Relaxed structures from a DFT study of cyclo[C(CHCH2)CHCHCHCH] adsorbed on Si-terminated IrSi(011) (axes b < a < c)

They can include metastable forms and reference structures, such as a clean host or a free molecule. Learned potentials proposed many of the starting structures, and made any amorphous part.

A slab (C7H7Ir48Si48), relaxed in rev-vdW-DF2 with the first 48 atoms held:
110
Lattice="13.176 0 0 -5.5698 11.9409 0 0 0 22.5" pbc="T T F"
Si 6.923 2.416 6
Si -0.296 2.818 6
Si 2.237 5.401 6
Si 8.194 5.803 6
Si -2.449 8.386 6
Si 3.507 8.788 6
Si 6.04 11.371 6
Si -1.179 11.774 6
Ir 0.398 0.6 6.788
Ir 4.62 2.107 6.788
Ir 8.888 3.585 6.788
Ir -0.066 5.092 6.788
Ir 4.201 6.571 6.788
Ir 8.423 8.078 6.788
Ir -0.485 9.556 6.788
Ir 3.737 11.063 6.788
Ir 6.696 0.194 7.05
Ir 10.963 1.672 7.05
Ir 2.009 3.179 7.05
Ir 6.277 4.657 7.05
Ir -2.677 6.164 7.05
Ir 1.59 7.643 7.05
Ir 5.812 9.15 7.05
Ir -3.096 10.628 7.05
Si 2.703 0.961 7.837
Si 8.66 1.364 7.837
Si 11.193 3.947 7.837
Si 3.973 4.349 7.837
Si 6.506 6.932 7.837
Si -0.713 7.334 7.837
Si 1.82 9.917 7.837
Si 7.777 10.319 7.837
Si 12.434 0.724 8.916
Si 5.215 1.126 8.916
Si 7.747 3.709 8.916
Si 0.528 4.111 8.916
Si 3.061 6.694 8.916
Si 9.018 7.096 8.916
Si -1.625 9.68 8.916
Si 4.331 10.082 8.916
Ir 10.131 0.415 9.704
Ir 1.222 1.894 9.704
Ir 5.444 3.401 9.704
Ir 9.712 4.879 9.704
Ir 0.758 6.386 9.704
Ir 5.025 7.864 9.704
Ir -3.929 9.371 9.704
Ir 0.339 10.849 9.704
Ir 7.517 1.495 9.909
Ir -1.374 2.977 9.905
Ir 2.838 4.484 9.914
Ir 7.131 5.973 9.921
Ir 2.43 8.947 9.907
Ir 6.636 10.45 9.904
Ir -2.256 11.929 9.882
Ir -1.856 7.47 9.976
Si 3.512 2.259 10.742
Si 9.504 2.655 10.715
Si 4.823 5.637 10.722
Si 0.151 8.623 10.715
Si 2.625 11.225 10.75
Si -4.558 11.605 10.7
Si -1.211 5.265 10.751
Si 7.333 8.235 10.78
Si 0.11 2.119 11.871
Si 6.129 2.469 11.876
Si 8.66 5.086 11.905
Si 1.455 5.464 11.864
Si 3.908 8.111 11.872
Si -3.303 8.444 11.923
Si -0.764 11.089 11.87
Si 5.241 11.406 11.874
Ir 10.972 1.81 12.52
Ir 6.283 4.803 12.533
Ir -3.077 10.808 12.478
Ir 6.848 0.269 12.61
Ir 2.154 3.251 12.581
Ir 1.607 7.804 12.566
Ir 5.985 9.214 12.574
Ir 8.374 2.852 12.745
Ir -1.014 8.827 12.74
Ir 4.194 1.327 12.809
Ir -0.505 4.305 12.755
Ir 3.681 5.843 12.784
Ir -2.588 6.263 12.821
Ir 3.307 10.282 12.808
Ir 7.477 11.799 12.751
Ir 7.967 7.248 12.909
Si 9.109 0.631 13.42
Si 1.851 1.013 13.393
Si 4.412 3.611 13.403
Si -0.244 6.585 13.384
Si 5.62 7.025 13.387
Si 0.953 9.987 13.406
Si 10.416 3.917 13.581
Si 8.218 9.656 13.581
C 10.126 6.057 14.986
C 8.696 6.385 15.222
C 8.075 7.65 15.234
H -3.365 8.96 15.315
C 8.71 9.005 15.308
C 10.251 4.574 15.385
H -2.342 6.739 15.472
H 7.049 7.632 15.62
C 8.018 5.192 15.681
C 8.909 4.18 15.855
H 6.947 5.143 15.874
H 11.114 4.3 16.007
H 8.668 3.183 16.224
H 8.359 9.598 16.166

A slab (C7H7Ir48Si48), relaxed in rev-vdW-DF2 with the first 48 atoms held:
110
Lattice="13.176 0 0 -5.5698 11.9409 0 0 0 22.5" pbc="T T F"
Si 6.923 2.416 6
Si -0.296 2.818 6
Si 2.237 5.401 6
Si 8.194 5.803 6
Si -2.449 8.386 6
Si 3.507 8.788 6
Si 6.04 11.371 6
Si -1.179 11.774 6
Ir 0.398 0.6 6.788
Ir 4.62 2.107 6.788
Ir 8.888 3.585 6.788
Ir -0.066 5.092 6.788
Ir 4.201 6.571 6.788
Ir 8.423 8.078 6.788
Ir -0.485 9.556 6.788
Ir 3.737 11.063 6.788
Ir 6.696 0.194 7.05
Ir 10.963 1.672 7.05
Ir 2.009 3.179 7.05
Ir 6.277 4.657 7.05
Ir -2.677 6.164 7.05
Ir 1.59 7.643 7.05
Ir 5.812 9.15 7.05
Ir -3.096 10.628 7.05
Si 2.703 0.961 7.837
Si 8.66 1.364 7.837
Si 11.193 3.947 7.837
Si 3.973 4.349 7.837
Si 6.506 6.932 7.837
Si -0.713 7.334 7.837
Si 1.82 9.917 7.837
Si 7.777 10.319 7.837
Si 12.434 0.724 8.916
Si 5.215 1.126 8.916
Si 7.747 3.709 8.916
Si 0.528 4.111 8.916
Si 3.061 6.694 8.916
Si 9.018 7.096 8.916
Si -1.625 9.68 8.916
Si 4.331 10.082 8.916
Ir 10.131 0.415 9.704
Ir 1.222 1.894 9.704
Ir 5.444 3.401 9.704
Ir 9.712 4.879 9.704
Ir 0.758 6.386 9.704
Ir 5.025 7.864 9.704
Ir -3.929 9.371 9.704
Ir 0.339 10.849 9.704
Ir 7.532 1.526 9.927
Ir -1.376 2.975 9.899
Ir 2.832 4.483 9.9
Ir -1.849 7.474 9.89
Ir 2.424 8.948 9.915
Ir 6.635 10.461 9.909
Ir -2.258 11.928 9.915
Ir 7.102 5.949 9.996
Si 3.507 2.274 10.714
Si -1.164 5.252 10.712
Si 4.8 5.632 10.73
Si 7.312 8.262 10.721
Si 0.13 8.614 10.743
Si 2.624 11.233 10.736
Si -4.556 11.602 10.729
Si 9.514 2.658 10.754
Si 0.073 2.103 11.867
Si 6.095 2.506 11.863
Si 8.591 5.029 11.894
Si 1.45 5.472 11.884
Si 3.89 8.098 11.867
Si -3.239 8.444 11.866
Si -0.782 11.059 11.879
Si 5.205 11.45 11.9
Ir 6.817 0.24 12.54
Ir -2.529 6.217 12.479
Ir 10.939 1.846 12.554
Ir 2.127 3.242 12.555
Ir 1.596 7.795 12.591
Ir 5.953 9.231 12.572
Ir -3.097 10.779 12.579
Ir 7.993 7.268 12.734
Ir 4.171 1.323 12.764
Ir 8.283 2.774 12.811
Ir -0.508 4.286 12.765
Ir 3.708 5.835 12.802
Ir -1.013 8.823 12.802
Ir 3.292 10.281 12.774
Ir 7.461 11.806 12.778
Ir 6.348 4.766 12.965
Si 1.831 1.026 13.394
Si 4.34 3.586 13.411
Si -0.308 6.568 13.389
Si 5.631 7.057 13.387
Si 8.204 9.558 13.394
Si 0.964 10.001 13.429
Si 10.392 3.998 13.546
Si 9.14 0.581 13.629
C 8.213 3.44 15.029
C 7.139 4.494 15.021
H 6.869 1.795 15.2
C 7.926 2.076 15.192
C 9.551 4.114 15.306
C 8.911 0.993 15.488
C 7.836 5.713 15.48
H 6.244 4.223 15.594
C 9.169 5.506 15.643
H 7.322 6.646 15.712
H 9.891 6.264 15.95
H 9.841 1.338 15.957
H 8.467 0.166 16.056
H 10.185 3.607 16.052

A slab (C7H7Ir48Si48), relaxed in rev-vdW-DF2 with the first 48 atoms held:
110
Lattice="13.176 0 0 -5.5698 11.9409 0 0 0 22.5" pbc="T T F"
Si 6.923 2.416 6
Si -0.296 2.818 6
Si 2.237 5.401 6
Si 8.194 5.803 6
Si -2.449 8.386 6
Si 3.507 8.788 6
Si 6.04 11.371 6
Si -1.179 11.774 6
Ir 0.398 0.6 6.788
Ir 4.62 2.107 6.788
Ir 8.888 3.585 6.788
Ir -0.066 5.092 6.788
Ir 4.201 6.571 6.788
Ir 8.423 8.078 6.788
Ir -0.485 9.556 6.788
Ir 3.737 11.063 6.788
Ir 6.696 0.194 7.05
Ir 10.963 1.672 7.05
Ir 2.009 3.179 7.05
Ir 6.277 4.657 7.05
Ir -2.677 6.164 7.05
Ir 1.59 7.643 7.05
Ir 5.812 9.15 7.05
Ir -3.096 10.628 7.05
Si 2.703 0.961 7.837
Si 8.66 1.364 7.837
Si 11.193 3.947 7.837
Si 3.973 4.349 7.837
Si 6.506 6.932 7.837
Si -0.713 7.334 7.837
Si 1.82 9.917 7.837
Si 7.777 10.319 7.837
Si 12.434 0.724 8.916
Si 5.215 1.126 8.916
Si 7.747 3.709 8.916
Si 0.528 4.111 8.916
Si 3.061 6.694 8.916
Si 9.018 7.096 8.916
Si -1.625 9.68 8.916
Si 4.331 10.082 8.916
Ir 10.131 0.415 9.704
Ir 1.222 1.894 9.704
Ir 5.444 3.401 9.704
Ir 9.712 4.879 9.704
Ir 0.758 6.386 9.704
Ir 5.025 7.864 9.704
Ir -3.929 9.371 9.704
Ir 0.339 10.849 9.704
Ir 7.517 1.492 9.902
Ir -1.38 2.973 9.902
Ir 2.835 4.49 9.908
Ir 7.117 5.961 9.901
Ir -1.853 7.473 9.94
Ir 2.435 8.95 9.897
Ir 6.64 10.453 9.914
Ir -2.258 11.931 9.907
Si 3.516 2.269 10.734
Si 9.49 2.66 10.733
Si -1.196 5.266 10.748
Si 4.819 5.64 10.725
Si 0.164 8.611 10.701
Si -4.553 11.604 10.734
Si 7.314 8.233 10.753
Si 2.625 11.226 10.755
Si 0.097 2.125 11.869
Si 6.141 2.48 11.881
Si 8.657 5.108 11.92
Si 1.418 5.495 11.904
Si 3.914 8.12 11.875
Si -3.251 8.456 11.865
Si -0.764 11.106 11.883
Si 5.249 11.433 11.885
Ir 10.964 1.835 12.537
Ir 6.293 4.832 12.54
Ir 6.848 0.28 12.615
Ir 2.148 3.268 12.556
Ir 1.612 7.818 12.552
Ir 5.964 9.233 12.613
Ir -3.076 10.795 12.573
Ir -0.506 4.309 12.743
Ir -2.527 6.292 12.701
Ir -0.998 8.831 12.695
Ir 4.194 1.348 12.806
Ir 8.37 2.883 12.776
Ir 3.676 5.856 12.784
Ir 7.994 7.305 12.82
Ir 3.312 10.3 12.815
Ir 7.492 11.829 12.793
Si 9.107 0.647 13.42
Si 1.861 1.052 13.397
Si 4.407 3.634 13.39
Si 5.645 7.015 13.397
Si 8.216 9.6 13.412
Si 0.962 9.976 13.41
Si 10.402 3.969 13.59
Si -0.219 6.597 13.593
C -2.382 6.702 14.946
H -2.759 7.73 15.018
C -0.905 6.606 15.36
C 10.104 4.261 15.494
C 9.847 5.728 15.464
C 8.505 5.936 15.765
H 8.017 6.911 15.789
C 8.8 3.668 15.885
H -0.675 5.684 15.911
H 10.996 3.904 16.029
C 7.876 4.677 16.025
H -0.592 7.473 15.96
H 8.64 2.611 16.086
H 6.826 4.543 16.282

A slab (C7H7Ir48Si48), relaxed in rev-vdW-DF2 with the first 48 atoms held:
110
Lattice="13.176 0 0 -5.5698 11.9409 0 0 0 22.5" pbc="T T F"
Si 6.923 2.416 6
Si -0.296 2.818 6
Si 2.237 5.401 6
Si 8.194 5.803 6
Si -2.449 8.386 6
Si 3.507 8.788 6
Si 6.04 11.371 6
Si -1.179 11.774 6
Ir 0.398 0.6 6.788
Ir 4.62 2.107 6.788
Ir 8.888 3.585 6.788
Ir -0.066 5.092 6.788
Ir 4.201 6.571 6.788
Ir 8.423 8.078 6.788
Ir -0.485 9.556 6.788
Ir 3.737 11.063 6.788
Ir 6.696 0.194 7.05
Ir 10.963 1.672 7.05
Ir 2.009 3.179 7.05
Ir 6.277 4.657 7.05
Ir -2.677 6.164 7.05
Ir 1.59 7.643 7.05
Ir 5.812 9.15 7.05
Ir -3.096 10.628 7.05
Si 2.703 0.961 7.837
Si 8.66 1.364 7.837
Si 11.193 3.947 7.837
Si 3.973 4.349 7.837
Si 6.506 6.932 7.837
Si -0.713 7.334 7.837
Si 1.82 9.917 7.837
Si 7.777 10.319 7.837
Si 12.434 0.724 8.916
Si 5.215 1.126 8.916
Si 7.747 3.709 8.916
Si 0.528 4.111 8.916
Si 3.061 6.694 8.916
Si 9.018 7.096 8.916
Si -1.625 9.68 8.916
Si 4.331 10.082 8.916
Ir 10.131 0.415 9.704
Ir 1.222 1.894 9.704
Ir 5.444 3.401 9.704
Ir 9.712 4.879 9.704
Ir 0.758 6.386 9.704
Ir 5.025 7.864 9.704
Ir -3.929 9.371 9.704
Ir 0.339 10.849 9.704
Ir 7.523 1.509 9.89
Ir -1.377 2.977 9.907
Ir 2.837 4.491 9.912
Ir 7.115 5.962 9.912
Ir -1.848 7.473 9.915
Ir 2.423 8.933 9.898
Ir 6.641 10.467 9.91
Ir -2.259 11.932 9.913
Si 3.509 2.273 10.737
Si 9.51 2.643 10.744
Si 4.822 5.632 10.74
Si 7.318 8.244 10.735
Si 0.134 8.623 10.75
Si 2.638 11.224 10.699
Si -4.555 11.611 10.736
Si -1.178 5.258 10.754
Si 0.097 2.155 11.881
Si 6.128 2.491 11.866
Si 8.607 5.125 11.888
Si 1.446 5.492 11.891
Si 3.903 8.088 11.873
Si -3.228 8.46 11.883
Si -0.768 11.075 11.909
Si 5.208 11.477 11.92
Ir 6.854 0.269 12.477
Ir 10.97 1.856 12.575
Ir 2.159 3.272 12.589
Ir 6.298 4.825 12.588
Ir -2.528 6.251 12.612
Ir 1.594 7.838 12.582
Ir 5.955 9.239 12.557
Ir -3.088 10.808 12.58
Ir 3.295 10.271 12.714
Ir 4.193 1.338 12.795
Ir 8.353 2.855 12.786
Ir -0.487 4.34 12.815
Ir 3.689 5.861 12.803
Ir 7.998 7.316 12.799
Ir -1.002 8.858 12.792
Ir 7.472 11.84 12.79
Si 1.853 1.056 13.401
Si 4.415 3.618 13.409
Si 10.334 4.023 13.419
Si -0.265 6.626 13.431
Si 5.669 7.024 13.402
Si 8.211 9.6 13.389
Si 9.016 0.631 13.56
Si 0.978 10.046 13.587
C 9.107 0.347 15.569
C 1.017 10.319 15.562
H 0.748 11.369 15.729
C 10.498 0.711 15.781
H 10.877 1.731 15.771
C 2.396 9.963 15.822
C 3.496 10.811 15.791
H 8.309 0.987 15.966
H 2.614 8.901 15.978
H 0.281 9.632 15.996
C 4.843 10.387 15.969
C 5.694 11.497 15.964
H 5.148 9.346 16.066
H 6.777 11.472 16.069

A slab (C7H7Ir48Si48), relaxed in rev-vdW-DF2 with the first 48 atoms held:
110
Lattice="13.176 0 0 -5.5698 11.9409 0 0 0 22.5" pbc="T T F"
Si 6.923 2.416 6
Si -0.296 2.818 6
Si 2.237 5.401 6
Si 8.194 5.803 6
Si -2.449 8.386 6
Si 3.507 8.788 6
Si 6.04 11.371 6
Si -1.179 11.774 6
Ir 0.398 0.6 6.788
Ir 4.62 2.107 6.788
Ir 8.888 3.585 6.788
Ir -0.066 5.092 6.788
Ir 4.201 6.571 6.788
Ir 8.423 8.078 6.788
Ir -0.485 9.556 6.788
Ir 3.737 11.063 6.788
Ir 6.696 0.194 7.05
Ir 10.963 1.672 7.05
Ir 2.009 3.179 7.05
Ir 6.277 4.657 7.05
Ir -2.677 6.164 7.05
Ir 1.59 7.643 7.05
Ir 5.812 9.15 7.05
Ir -3.096 10.628 7.05
Si 2.703 0.961 7.837
Si 8.66 1.364 7.837
Si 11.193 3.947 7.837
Si 3.973 4.349 7.837
Si 6.506 6.932 7.837
Si -0.713 7.334 7.837
Si 1.82 9.917 7.837
Si 7.777 10.319 7.837
Si 12.434 0.724 8.916
Si 5.215 1.126 8.916
Si 7.747 3.709 8.916
Si 0.528 4.111 8.916
Si 3.061 6.694 8.916
Si 9.018 7.096 8.916
Si -1.625 9.68 8.916
Si 4.331 10.082 8.916
Ir 10.131 0.415 9.704
Ir 1.222 1.894 9.704
Ir 5.444 3.401 9.704
Ir 9.712 4.879 9.704
Ir 0.758 6.386 9.704
Ir 5.025 7.864 9.704
Ir -3.929 9.371 9.704
Ir 0.339 10.849 9.704
Ir 7.518 1.512 9.901
Ir -1.376 2.972 9.894
Ir 2.835 4.485 9.916
Ir 7.11 5.956 9.904
Ir -1.851 7.464 9.91
Ir -2.26 11.923 9.882
Ir 2.454 8.989 9.984
Ir 6.643 10.454 9.994
Si 3.511 2.258 10.713
Si 9.503 2.657 10.71
Si -1.181 5.246 10.726
Si 4.821 5.619 10.714
Si 7.331 8.224 10.734
Si 0.132 8.609 10.72
Si 2.613 11.273 10.7
Si -4.559 11.617 10.728
Si 5.175 11.388 11.847
Si 0.063 2.055 11.882
Si 6.104 2.411 11.867
Si 8.571 5.06 11.873
Si 1.413 5.403 11.882
Si 3.894 7.986 11.859
Si -3.29 8.393 11.877
Si -0.807 11.016 11.853
Ir 6.824 0.185 12.533
Ir 10.934 1.799 12.492
Ir 6.264 4.746 12.538
Ir -3.123 10.744 12.453
Ir 2.122 3.176 12.557
Ir -2.567 6.186 12.565
Ir 1.555 7.724 12.564
Ir 3.264 10.115 12.744
Ir 4.173 1.263 12.753
Ir 8.331 2.806 12.759
Ir -0.534 4.253 12.768
Ir 3.659 5.77 12.77
Ir 7.954 7.246 12.769
Ir -1.049 8.774 12.756
Ir 5.875 9.191 12.75
Ir 7.421 11.703 12.866
Si 9.004 0.608 13.45
Si 1.861 0.947 13.353
Si 4.383 3.535 13.387
Si 10.307 3.96 13.416
Si -0.314 6.532 13.396
Si 5.651 6.897 13.401
Si 0.909 9.943 13.413
Si 8.307 9.47 13.581
C 5.404 9.927 14.761
C 3.949 10.299 14.805
C 6.146 11.191 15.058
C 7.555 11.279 15.214
C 3.876 11.75 15.233
H 3.301 9.592 15.336
C 10.802 0.273 15.367
H 5.669 9.096 15.431
C 8.321 10.002 15.412
H 0.328 0.261 15.662
H 11.091 1.283 15.662
H -3.825 10.173 15.747
H 8.666 0.142 15.929
H 7.816 9.305 16.1
